Relaxed structures from a DFT study of interstitial H in amorphous In-Ga-Zn oxide (In:Ga:Zn = 1:2:1)

They can include metastable forms and reference structures, such as a clean host or a free molecule. Learned potentials proposed many of the starting structures, and made any amorphous part.

A periodic cell (Ga36HIn18O99Zn18, charge +1), relaxed in r2SCAN:
172
Lattice="12.8631 0 0 0 12.8631 0 0 0 12.8631" pbc="T T T"
O 5.146 12.393 0.058
In 3.958 1.25 0.156
O 12.523 9.805 0.238
O 9.794 5.116 0.404
Ga 1.95 6.023 0.383
In 3.064 9.699 0.369
O 7.155 9.922 0.407
O 3.572 5.121 0.496
O 11.873 7.239 0.52
Zn 0.17 1.962 0.612
O 6.744 5.011 0.629
O 1.978 7.854 0.553
O 8.223 7.394 0.697
O 2.141 2.277 0.854
Ga 10.188 3.018 0.924
O 11.999 3.885 0.864
Ga 6.637 3.167 1.227
In 6.189 8.327 1.222
Ga 0.342 8.47 1.248
O 4.787 2.791 1.321
O 0.108 12.512 1.487
O 8.424 2.634 1.568
O 11.303 1.689 1.658
Ga 3.007 3.714 1.673
Ga 4.993 11.648 1.734
In 10.193 6.902 1.78
O 9.807 11.888 1.798
O 1.498 5.036 1.913
O 4.671 9.795 1.876
O 3.416 12.765 1.921
O 1.923 10.287 2.044
Ga 1.686 12.06 2.341
Ga 11.32 12.858 2.36
Ga 12.667 4.526 2.473
O 5.999 7.246 2.933
O 10.299 8.705 2.872
O 6.235 12.286 2.852
Zn 7.021 5.638 3.039
O 0.319 8.336 3.043
O 11.525 5.793 3.222
In 8.219 11.728 3.209
O 6.618 3.73 3.254
O 8.839 6.321 3.297
Zn 3.074 1.315 3.379
Zn 8.328 2.466 3.537
O 3.186 3.308 3.52
Zn 8.627 8.335 3.745
Zn 2.001 9.187 3.702
O 7.237 9.723 3.749
O 1.514 0.301 3.764
O 0.087 3.281 3.808
O 10.007 3.413 3.896
Ga 11.748 9.216 3.855
O 11.199 0.534 4.131
O 3.371 7.933 4.147
In 5.194 8.934 4.062
O 12.005 10.98 4.233
O 8.203 0.731 4.253
Ga 11.45 2.338 4.368
Ga 9.908 5.198 4.436
In 5.056 3.348 4.583
Zn 5.387 12.309 4.602
O 4.447 1.176 4.809
Zn 1.701 3.846 4.794
Zn 12.653 6.463 4.878
O 4.304 10.709 4.859
O 9.31 11.02 4.909
Zn 0.75 12.099 5.083
O 1.544 5.736 5.208
O 1.634 10.251 5.292
Ga 3.133 6.643 5.394
Ga 10.828 11.944 5.446
O 8.315 5.103 5.493
O 4.491 5.339 5.474
O 12.118 8.256 5.453
O 8.895 8.259 5.75
O 11.137 5.467 5.871
In 7.711 10.052 5.876
O 6.18 8.276 5.984
O 6.708 11.961 6.001
Ga 8.08 0.553 6.103
O 11.52 2.47 6.246
O 2.184 2.623 6.291
Ga 3.092 10.854 6.335
Ga 3.48 1.274 6.425
O 7.376 2.309 6.396
In 7.605 6.751 6.473
Zn 0.242 9.684 6.542
Zn 10.543 8.495 6.634
O 12.389 12.463 6.571
O 2.37 12.613 6.56
O 9.833 0.21 6.707
O 4.823 2.991 6.686
Zn 8.193 3.915 7.003
Ga 11.257 4.095 7.093
O 3.416 7.584 7.056
Ga 4.79 4.778 7.224
H 11.085 6.397 7.321
O 11.329 10.119 7.255
Ga 11.459 1.026 7.444
O 4.456 10.653 7.644
Ga 6.106 1.904 7.739
O 6.539 5.194 7.668
In 5.152 8.733 7.713
O 4.612 0.659 7.845
Ga 1.203 2.794 7.791
O 0.016 4.166 7.927
O 1.572 10.424 7.86
Ga 6.035 11.774 7.926
O 7.268 0.375 8.029
O 11.029 7.112 7.999
O 7.172 10.143 7.952
O 9.74 4.062 8.141
Ga 1.02 12.335 8.061
O 0.395 1.264 8.322
O 8.286 6.982 8.429
O 3.7 5.222 8.623
Ga 2.858 6.895 8.681
O 1.13 6.465 8.926
Zn 8.918 0.412 9.023
Ga 11.252 10.575 9.039
O 10.664 1.409 9.122
O 5.698 2.845 9.249
Zn 12.532 7.562 9.187
Ga 8.43 10.091 9.331
O 9.58 11.514 9.313
O 5.525 7.598 9.41
O 12.542 11.86 9.431
O 2.051 3.113 9.508
Ga 9.701 7.219 9.541
O 2.358 12.48 9.512
In 6.873 6.004 9.649
O 9.964 9.061 9.552
Ga 4.114 0.172 9.66
O 5.587 11.983 9.828
Zn 3.958 3.595 9.858
In 0.664 4.69 9.898
O 3.033 8.325 9.926
In 1.803 10.167 9.916
O 12.629 9.299 9.996
In 9.881 3.222 10.096
O 8.152 1.879 10.197
Zn 11.659 0.502 10.504
Zn 1.723 1.348 10.484
O 11.685 4.075 10.635
Ga 6.74 3.154 10.725
O 11.177 6.893 10.684
O 7.325 9.655 10.691
O 8.062 4.544 10.805
O 3.734 1.513 10.935
O 5.377 4.687 10.933
Ga 4.676 8.296 10.877
O 8.35 7.087 11.065
O 0.336 0.978 11.719
In 11.44 8.752 11.702
In 6.299 11.204 11.697
O 0.962 5.523 11.808
O 4.552 9.846 11.769
O 1.96 10.864 11.854
O 11.067 12.1 11.888
Ga 8.311 1.33 12.034
O 9.891 2.293 12.099
Ga 8.182 8.751 12.135
In 11.714 5.397 12.232
O 8.157 12.39 12.2
O 6.704 2.264 12.367
O 5.268 7.288 12.37
O 9.745 9.661 12.408
In 0.165 11.733 12.403
Ga 8.251 5.743 12.463
Ga 5.166 5.456 12.583
Ga 9.647 11.466 12.828

A periodic cell (Ga36HIn18O99Zn18, charge +1), relaxed in HSE06:
172
Lattice="12.8631 0 0 0 12.8631 0 0 0 12.8631" pbc="T T T"
O 5.16 12.393 0.058
In 3.974 1.245 0.156
O 12.523 9.791 0.237
O 9.786 5.139 0.394
Ga 1.941 6.013 0.382
In 3.05 9.688 0.36
O 7.126 9.908 0.393
O 3.562 5.112 0.484
O 11.856 7.237 0.531
Zn 0.174 1.957 0.596
O 6.732 5.019 0.607
O 1.968 7.844 0.552
O 8.215 7.4 0.696
O 2.153 2.267 0.842
Ga 10.181 3.016 0.909
O 11.975 3.893 0.868
Ga 6.642 3.185 1.212
In 6.167 8.319 1.205
Ga 0.331 8.452 1.243
O 4.797 2.791 1.301
O 0.105 12.497 1.492
O 11.301 1.685 1.624
O 8.425 2.682 1.581
Ga 3.005 3.704 1.659
Ga 5 11.636 1.725
In 10.181 6.896 1.787
O 9.795 11.9 1.8
O 1.49 5.018 1.901
O 4.667 9.791 1.857
O 3.427 12.763 1.907
O 1.942 10.297 2.031
Ga 11.313 0.007 2.344
Ga 1.696 12.063 2.33
Ga 12.658 4.521 2.472
O 6.242 12.263 2.846
O 6.001 7.266 2.923
O 10.31 8.69 2.881
O 0.329 8.358 3.035
Zn 7.019 5.654 3.059
O 11.521 5.785 3.226
In 8.221 11.746 3.222
O 6.595 3.746 3.262
O 8.844 6.322 3.307
Zn 3.086 1.301 3.374
Zn 8.321 2.484 3.54
O 3.187 3.299 3.504
Zn 2.017 9.194 3.693
O 1.53 0.283 3.761
O 0.078 3.28 3.807
Zn 8.642 8.348 3.762
O 7.241 9.729 3.775
O 10.002 3.41 3.94
Ga 11.758 9.211 3.857
O 11.202 0.54 4.115
In 5.21 8.936 4.065
O 3.388 7.943 4.162
O 8.188 0.744 4.254
O 11.999 10.969 4.256
Ga 11.45 2.34 4.385
Ga 9.91 5.2 4.449
In 5.036 3.356 4.575
Zn 5.401 12.312 4.6
O 4.447 1.179 4.811
Zn 1.702 3.834 4.791
O 4.318 10.707 4.848
Zn 12.649 6.449 4.891
O 9.299 11.048 4.914
Zn 0.751 12.094 5.082
O 1.55 5.731 5.194
O 1.649 10.253 5.293
Ga 3.132 6.639 5.386
O 12.128 8.25 5.448
Ga 10.828 11.957 5.437
O 8.319 5.137 5.51
O 4.477 5.331 5.468
O 8.895 8.281 5.77
O 11.139 5.458 5.884
In 7.714 10.066 5.88
O 6.181 8.272 5.999
O 6.716 11.97 6.005
Ga 8.082 0.557 6.102
O 11.543 2.465 6.255
O 2.204 2.631 6.312
Ga 3.108 10.863 6.317
Ga 3.486 1.273 6.426
O 7.404 2.304 6.439
In 7.616 6.775 6.493
Zn 0.249 9.691 6.535
Zn 10.562 8.483 6.639
O 12.384 12.459 6.566
O 2.38 12.61 6.561
O 9.836 0.223 6.704
O 4.853 2.998 6.67
Zn 8.194 3.937 7.007
Ga 11.269 4.086 7.101
O 3.403 7.566 7.058
Ga 4.798 4.778 7.213
H 11.074 6.388 7.349
O 11.344 10.103 7.264
Ga 11.475 1.02 7.446
O 4.473 10.639 7.618
Ga 6.111 1.899 7.748
O 6.53 5.221 7.669
In 5.124 8.716 7.7
Ga 1.213 2.788 7.806
O 4.605 0.676 7.852
O 0.021 4.15 7.946
O 7.196 10.156 7.946
O 1.577 10.423 7.868
Ga 6.048 11.758 7.932
O 7.258 0.364 8.041
O 11.022 7.105 8.016
O 9.754 4.043 8.139
Ga 1.036 12.325 8.064
O 0.411 1.251 8.31
O 8.295 6.957 8.44
O 3.701 5.22 8.607
Ga 2.839 6.877 8.678
Zn 8.934 0.417 8.99
O 1.122 6.446 8.964
Ga 11.259 10.568 9.034
O 10.683 1.407 9.124
Zn 12.516 7.54 9.22
O 5.702 2.85 9.251
Ga 8.438 10.114 9.332
O 9.601 11.52 9.31
O 5.531 7.623 9.407
O 12.553 11.845 9.424
O 2.047 3.112 9.526
O 9.957 9.069 9.549
O 2.364 12.474 9.511
In 6.862 6.019 9.646
Ga 9.688 7.236 9.56
Ga 4.115 0.163 9.655
Zn 3.963 3.606 9.846
O 5.573 11.963 9.821
In 0.654 4.669 9.918
O 3.023 8.315 9.912
In 1.777 10.151 9.914
O 12.616 9.29 10.009
In 9.888 3.218 10.087
O 8.161 1.895 10.176
Zn 11.67 0.472 10.498
Zn 1.74 1.328 10.494
O 11.665 4.101 10.639
Ga 6.751 3.175 10.715
O 11.154 6.912 10.708
O 7.342 9.685 10.693
O 8.057 4.566 10.791
O 3.74 1.486 10.946
O 5.377 4.704 10.921
Ga 4.656 8.295 10.87
O 8.326 7.103 11.067
O 0.343 0.956 11.718
In 11.426 8.762 11.713
In 6.284 11.196 11.691
O 0.94 5.512 11.818
O 4.533 9.839 11.766
O 1.934 10.835 11.844
O 11.074 12.09 11.902
Ga 8.305 1.328 11.998
O 9.869 2.302 12.09
Ga 8.175 8.762 12.138
In 11.7 5.406 12.239
O 8.156 12.394 12.19
O 6.724 2.284 12.354
O 5.237 7.289 12.367
O 9.737 9.669 12.412
In 0.162 11.719 12.418
Ga 8.243 5.759 12.458
Ga 5.153 5.458 12.571
Ga 9.64 11.474 12.828

A periodic cell (Ga36HIn18O99Zn18, charge +1), relaxed in r2SCAN:
172
Lattice="12.8631 0 0 0 12.8631 0 0 0 12.8631" pbc="T T T"
O 5.193 12.366 0.105
In 3.978 1.206 0.182
Ga 2 5.976 0.287
O 12.525 9.761 0.346
O 3.62 5.076 0.428
O 9.839 5.085 0.405
In 3.107 9.67 0.389
O 7.183 9.911 0.426
Zn 0.225 1.796 0.618
O 11.954 7.132 0.606
O 2.049 7.809 0.566
O 6.784 4.99 0.655
O 8.245 7.354 0.725
O 12.032 3.816 0.804
O 2.172 2.242 0.898
Ga 10.261 2.905 0.865
Ga 6.679 3.126 1.21
In 6.223 8.317 1.241
Ga 0.403 8.377 1.235
O 4.834 2.767 1.289
O 0.196 12.543 1.417
O 8.482 2.573 1.511
O 11.336 1.565 1.586
Ga 3.103 3.688 1.645
In 10.177 6.854 1.739
Ga 4.999 11.631 1.773
O 9.793 11.881 1.778
O 1.599 5.013 1.861
O 4.709 9.772 1.914
O 2.013 10.345 2.05
O 3.471 12.796 1.987
Ga 12.81 4.407 2.345
Ga 1.729 12.109 2.339
Ga 11.4 12.726 2.399
O 10.278 8.64 2.834
Zn 6.979 5.599 2.936
O 6.226 12.22 2.925
O 6.027 7.24 2.955
O 0.39 8.446 3.046
O 6.666 3.67 3.22
O 11.865 5.842 3.159
In 8.21 11.638 3.178
O 8.859 6.215 3.282
Zn 3.081 1.362 3.439
Zn 8.402 2.311 3.434
O 3.299 3.352 3.512
Zn 2.126 9.37 3.723
Ga 11.694 9.391 3.701
O 1.497 0.348 3.762
O 0.123 3.313 3.795
Zn 8.662 8.24 3.801
O 7.291 9.673 3.787
O 11.917 11.203 3.787
O 9.966 3.392 3.946
O 11.114 0.675 4.07
H 11.576 5.514 4.052
In 5.237 8.975 4.076
O 8.186 0.646 4.242
O 3.399 8.004 4.152
Ga 11.488 2.426 4.436
Zn 0.279 6.986 4.436
Ga 9.491 5.047 4.594
In 5.175 3.324 4.659
Zn 1.801 3.98 4.69
Zn 5.336 12.31 4.658
O 4.428 1.192 4.892
O 4.215 10.723 4.864
O 9.386 10.937 4.873
O 1.637 5.863 5.113
Zn 0.721 12.241 5.14
O 12.085 8.412 5.274
O 1.549 10.367 5.286
Ga 10.716 12.132 5.255
Ga 3.25 6.707 5.408
O 7.923 5.054 5.517
O 4.554 5.374 5.524
O 10.921 5.558 5.618
O 8.924 8.169 5.796
In 7.796 10.018 5.916
O 6.165 8.322 6.009
O 6.712 11.906 6.004
Ga 7.964 0.575 6.089
O 2.058 2.685 6.167
O 7.181 2.319 6.326
O 11.784 2.339 6.257
Ga 3.043 10.909 6.38
Ga 3.388 1.397 6.486
Zn 10.696 7.921 6.548
Zn 0.231 9.76 6.542
O 12.17 12.194 6.488
O 9.742 0.31 6.616
In 7.505 6.775 6.563
O 2.297 12.687 6.585
O 4.686 3.024 6.749
Zn 8.044 3.874 7.075
O 3.417 7.645 7.068
Ga 0.543 2.743 7.156
Ga 4.73 4.808 7.293
Ga 11.383 0.89 7.44
Ga 11.112 4.969 7.373
O 4.46 10.701 7.64
In 5.137 8.779 7.749
O 11.67 9.331 7.689
Ga 5.999 1.9 7.768
O 12.785 4.324 7.793
O 6.487 5.188 7.768
O 4.531 0.68 7.875
O 1.656 10.47 7.877
Ga 6.045 11.759 7.941
O 7.228 0.402 8.008
O 7.171 10.12 7.964
O 9.653 4.052 8.071
O 10.977 6.695 8.121
O 0.346 1.247 8.199
Ga 1.109 12.374 8.171
O 8.258 7.054 8.474
O 3.655 5.302 8.674
Ga 2.798 6.953 8.68
O 1.055 6.601 8.906
Zn 12.46 7.789 8.928
Zn 8.89 0.337 9.015
O 10.63 1.323 9.116
Ga 11.308 10.459 9.127
O 9.617 11.414 9.064
O 5.663 2.855 9.277
Ga 8.459 10.007 9.317
O 12.518 11.854 9.334
O 5.558 7.643 9.424
Ga 9.742 7.16 9.565
O 2.354 12.491 9.599
Ga 4.115 0.174 9.7
O 2.088 3.179 9.713
In 0.716 4.704 9.746
In 6.876 6.029 9.707
O 9.973 9.011 9.713
O 5.599 11.982 9.833
Zn 3.926 3.65 9.923
O 3.069 8.349 9.936
In 1.842 10.14 9.946
In 9.905 3.19 10.02
O 8.154 1.857 10.15
O 12.691 9.324 10.187
Zn 11.682 0.468 10.495
Zn 1.745 1.49 10.542
O 11.7 4.09 10.499
Ga 6.765 3.149 10.708
O 7.367 9.669 10.712
O 8.115 4.51 10.806
O 11.098 6.872 10.83
O 5.442 4.72 10.928
Ga 4.707 8.3 10.895
O 3.781 1.468 10.997
O 8.29 7.058 11.098
O 0.352 0.896 11.686
O 0.981 5.517 11.739
In 6.326 11.201 11.707
In 11.457 8.692 11.778
O 4.59 9.845 11.793
O 11.087 11.955 11.796
O 1.998 10.822 11.887
Ga 8.344 1.31 11.985
O 9.943 2.241 12.025
Ga 8.206 8.729 12.147
O 8.209 12.364 12.127
In 11.756 5.339 12.163
O 6.752 2.25 12.346
O 5.287 7.293 12.396
In 0.182 11.646 12.387
Ga 8.296 5.699 12.455
O 9.766 9.604 12.508
Ga 5.225 5.46 12.583
Ga 9.67 11.427 12.825

A periodic cell (Ga36HIn18O99Zn18, charge +1), relaxed in HSE06:
172
Lattice="12.8631 0 0 0 12.8631 0 0 0 12.8631" pbc="T T T"
O 5.214 12.366 0.106
In 4.007 1.2 0.185
Ga 1.981 5.965 0.287
O 12.522 9.747 0.345
O 3.602 5.069 0.416
O 9.821 5.155 0.384
In 3.094 9.653 0.383
O 7.149 9.902 0.406
Zn 0.239 1.747 0.618
O 6.768 5.001 0.638
O 11.93 7.138 0.614
O 2.034 7.796 0.568
O 8.214 7.375 0.721
O 11.966 3.82 0.824
O 2.188 2.218 0.885
Ga 10.26 2.85 0.871
Ga 6.688 3.147 1.199
In 6.2 8.313 1.221
Ga 0.388 8.361 1.233
O 4.844 2.77 1.276
O 0.208 12.517 1.418
O 8.486 2.619 1.54
O 11.35 1.523 1.564
Ga 3.093 3.675 1.624
In 10.142 6.87 1.724
O 1.576 4.981 1.84
Ga 5.013 11.618 1.763
O 9.779 11.88 1.78
O 4.704 9.769 1.9
O 2.029 10.34 2.042
O 3.484 12.784 1.973
Ga 12.785 4.399 2.341
Ga 1.745 12.099 2.329
Ga 11.403 12.7 2.404
O 10.285 8.634 2.835
O 6.024 7.261 2.943
O 6.234 12.203 2.918
Zn 6.982 5.62 2.954
O 0.393 8.45 3.041
O 6.638 3.692 3.233
O 11.864 5.833 3.168
In 8.214 11.664 3.193
O 8.865 6.224 3.291
Zn 3.089 1.346 3.426
Zn 8.382 2.345 3.461
O 3.281 3.344 3.491
Zn 2.135 9.367 3.719
Ga 11.701 9.39 3.693
O 1.509 0.328 3.753
O 0.106 3.306 3.789
Zn 8.677 8.262 3.817
O 7.293 9.684 3.811
O 11.897 11.201 3.773
O 9.961 3.396 3.986
O 11.107 0.677 4.062
H 11.586 5.501 4.057
In 5.251 8.978 4.076
O 3.417 8.015 4.169
O 8.17 0.665 4.251
Ga 11.479 2.423 4.448
Zn 0.261 6.982 4.429
In 5.127 3.344 4.631
Ga 9.509 5.066 4.605
Zn 1.785 3.974 4.682
Zn 5.355 12.317 4.655
O 4.426 1.201 4.883
O 4.236 10.723 4.862
O 9.373 10.966 4.879
O 1.637 5.867 5.094
Zn 0.744 12.246 5.153
O 12.09 8.428 5.269
O 1.568 10.371 5.288
Ga 10.717 12.141 5.251
Ga 3.244 6.704 5.4
O 7.953 5.089 5.539
O 4.536 5.364 5.51
O 10.942 5.555 5.628
O 8.932 8.194 5.812
In 7.795 10.032 5.915
O 6.168 8.314 6.02
O 6.722 11.917 6.011
Ga 7.973 0.579 6.098
O 2.068 2.695 6.18
O 11.803 2.322 6.259
O 7.225 2.313 6.384
Ga 3.062 10.919 6.371
Ga 3.401 1.405 6.483
Zn 0.252 9.759 6.545
O 12.167 12.192 6.471
O 9.748 0.313 6.626
In 7.525 6.799 6.575
Zn 10.711 7.938 6.561
O 2.314 12.688 6.587
O 4.717 3.027 6.722
Zn 8.053 3.899 7.087
O 3.408 7.626 7.069
Ga 0.549 2.738 7.162
Ga 4.747 4.805 7.275
Ga 11.4 0.879 7.442
Ga 11.121 4.973 7.385
O 4.48 10.688 7.622
In 5.117 8.763 7.734
O 11.703 9.315 7.7
Ga 6.011 1.894 7.779
O 12.781 4.304 7.818
O 6.485 5.215 7.763
O 4.524 0.704 7.883
O 1.676 10.475 7.885
Ga 6.063 11.738 7.948
O 7.221 0.382 8.027
O 7.198 10.126 7.954
O 9.672 4.049 8.079
O 10.972 6.695 8.128
O 0.361 1.233 8.188
Ga 1.135 12.371 8.183
O 8.262 7.037 8.481
O 3.665 5.296 8.649
Ga 2.787 6.93 8.675
O 1.054 6.573 8.934
Zn 8.912 0.342 8.982
Zn 12.452 7.76 8.969
O 10.65 1.322 9.118
Ga 11.319 10.447 9.118
O 9.642 11.415 9.066
O 5.668 2.867 9.276
Ga 8.471 10.026 9.315
O 12.529 11.839 9.316
O 5.558 7.668 9.42
Ga 9.736 7.168 9.569
O 2.364 12.488 9.606
Ga 4.119 0.168 9.696
In 6.865 6.046 9.7
O 9.971 9.014 9.696
O 2.086 3.193 9.772
In 0.695 4.686 9.776
O 5.587 11.962 9.828
Zn 3.929 3.67 9.909
O 3.056 8.333 9.925
In 1.824 10.116 9.942
In 9.911 3.185 10.015
O 8.162 1.877 10.13
O 12.68 9.321 10.2
Zn 11.698 0.435 10.487
O 11.675 4.106 10.516
Zn 1.775 1.48 10.571
Ga 6.774 3.174 10.7
O 7.381 9.698 10.705
O 8.105 4.534 10.792
O 11.091 6.891 10.833
O 5.442 4.741 10.92
Ga 4.685 8.299 10.887
O 3.796 1.439 11.011
O 8.267 7.079 11.094
O 0.363 0.867 11.686
In 6.312 11.193 11.699
O 0.94 5.511 11.758
In 11.443 8.699 11.787
O 4.57 9.837 11.791
O 11.096 11.945 11.809
Ga 8.331 1.304 11.946
O 1.974 10.782 11.877
O 9.917 2.241 12.026
Ga 8.191 8.743 12.141
O 8.206 12.366 12.117
In 11.721 5.348 12.176
O 6.771 2.272 12.337
Ga 8.276 5.723 12.442
O 5.251 7.293 12.393
In 0.181 11.626 12.396
O 9.754 9.611 12.501
Ga 5.207 5.463 12.576
Ga 9.664 11.434 12.823

A periodic cell (Ga36HIn18O99Zn18, charge +1), relaxed in r2SCAN:
172
Lattice="12.8631 0 0 0 12.8631 0 0 0 12.8631" pbc="T T T"
Ga 9.65 11.459 0.006
In 4.086 1.252 0.233
Ga 2.013 6.023 0.169
O 5.294 12.4 0.15
O 3.614 5.07 0.325
O 9.845 5.065 0.395
O 2.101 7.859 0.428
In 3.191 9.719 0.369
O 12.57 9.827 0.371
O 7.189 9.895 0.373
O 12.03 7.177 0.534
O 6.785 5.027 0.579
O 8.317 7.392 0.658
Zn 0.312 1.872 0.801
O 12.084 3.831 0.789
O 2.24 2.243 1.003
Ga 10.286 3.042 1.022
Ga 0.504 8.43 1.217
Ga 6.625 3.249 1.272
In 6.335 8.283 1.282
O 8.403 2.463 1.425
O 4.813 2.826 1.432
O 0.257 12.627 1.374
Ga 3.071 3.782 1.649
In 10.257 6.93 1.696
O 1.604 5.137 1.779
Ga 5.095 11.659 1.82
O 9.82 11.94 1.813
O 11.372 1.687 1.904
O 4.802 9.798 1.907
O 2.031 10.27 2.024
O 3.506 12.751 1.964
Ga 12.787 4.634 2.313
Ga 1.761 12.044 2.311
Ga 11.511 12.566 2.443
O 10.324 8.768 2.727
O 6.313 12.355 2.947
O 6.151 7.27 3.039
O 0.429 8.276 3.016
O 11.612 5.828 3.089
Zn 3.014 1.409 3.339
O 6.703 3.708 3.274
O 8.945 6.385 3.254
In 8.29 11.771 3.276
Zn 7.131 5.649 3.402
Zn 8.354 2.418 3.472
O 3.234 3.412 3.51
O 10.025 3.49 3.546
O 12.197 11.104 3.535
O 0.224 3.349 3.593
Ga 11.807 9.337 3.617
O 1.53 0.289 3.733
Zn 2.071 9.209 3.704
Ga 11.537 2.354 3.828
Zn 8.772 8.363 3.781
O 7.37 9.783 3.802
O 11.311 0.539 4.125
O 3.473 7.985 4.118
In 5.289 8.999 4.08
Ga 9.985 5.211 4.305
O 8.402 0.765 4.377
In 5.076 3.327 4.588
Zn 12.744 6.704 4.574
Zn 1.747 4.004 4.695
Zn 5.393 12.396 4.677
O 4.382 1.227 4.827
O 4.351 10.766 4.87
O 9.456 11.07 4.968
Zn 0.706 12.052 4.982
O 1.558 5.877 5.109
O 12.073 8.455 5.241
O 8.238 5.134 5.333
O 1.669 10.25 5.289
O 4.519 5.369 5.443
Ga 3.183 6.705 5.359
Ga 10.771 12.229 5.436
O 11.068 5.74 5.697
O 11.608 2.628 5.797
O 9.005 8.268 5.789
In 7.827 10.069 5.915
O 6.242 8.318 5.986
O 6.786 12.011 6.032
O 1.948 2.63 6.122
Ga 8.088 0.626 6.231
H 10.94 2.017 6.175
Ga 3.109 10.898 6.332
Ga 3.353 1.401 6.439
O 7.208 2.322 6.355
O 12.269 11.755 6.393
In 7.653 6.787 6.47
Zn 0.207 9.787 6.512
O 2.334 12.657 6.543
Zn 10.75 7.885 6.572
O 4.664 3.024 6.715
O 9.998 0.51 6.765
Ga 0.303 2.622 6.91
Zn 8.101 3.932 6.867
O 3.44 7.617 7.04
Ga 4.755 4.829 7.205
Ga 11.093 4.965 7.378
O 6.533 5.205 7.616
O 4.484 10.685 7.633
In 5.175 8.757 7.699
O 4.561 0.677 7.838
Ga 6.002 1.931 7.76
O 12.697 4.155 7.77
O 11.776 9.162 7.761
O 0.121 1.122 7.901
O 7.167 10.164 7.935
O 1.681 10.477 7.92
Ga 6.041 11.811 7.935
O 9.636 3.993 7.998
O 7.307 0.441 8.09
Ga 1.13 12.345 8.065
Ga 11.3 0.3 8.178
O 10.962 6.638 8.198
O 8.269 7.058 8.428
O 3.703 5.292 8.614
Ga 2.797 6.915 8.639
O 1.056 6.511 8.839
Zn 12.485 7.712 9.011
O 9.633 11.485 8.994
Ga 11.325 10.335 9.127
O 12.334 11.888 9.096
O 5.654 2.863 9.28
Ga 8.461 10.07 9.257
Zn 8.726 0.319 9.45
O 5.587 7.662 9.404
O 10.531 1.305 9.513
O 2.274 12.64 9.546
In 6.879 6.014 9.613
Ga 9.729 7.182 9.57
Ga 4.08 0.214 9.684
O 2.1 3.151 9.739
In 0.677 4.611 9.676
O 9.943 9.045 9.66
O 5.58 12.032 9.822
Zn 3.916 3.693 9.867
O 3.06 8.267 9.946
In 1.91 10.083 9.946
In 9.79 3.271 10.002
O 12.707 9.398 10.237
O 8.112 1.908 10.399
O 11.63 4.087 10.483
Zn 1.753 1.501 10.633
O 7.399 9.75 10.672
Ga 6.702 3.169 10.759
O 8.1 4.529 10.786
O 11.12 6.939 10.828
O 5.444 4.783 10.869
Ga 4.723 8.299 10.876
O 8.296 7.075 11.045
O 3.777 1.436 11.056
Zn 11.34 1.026 11.272
O 0.977 5.503 11.649
O 4.577 9.894 11.689
In 6.329 11.232 11.694
O 0.342 1.021 11.808
In 11.506 8.719 11.842
O 2.033 10.877 11.845
O 11.092 12.068 11.923
In 11.772 5.351 12.132
Ga 8.226 8.762 12.083
O 10.014 2.226 12.202
O 8.231 12.464 12.157
Ga 8.279 1.45 12.329
In 0.212 11.702 12.34
O 6.59 2.319 12.421
Ga 8.306 5.734 12.446
O 5.304 7.349 12.409
O 9.78 9.668 12.433
Ga 5.232 5.513 12.537
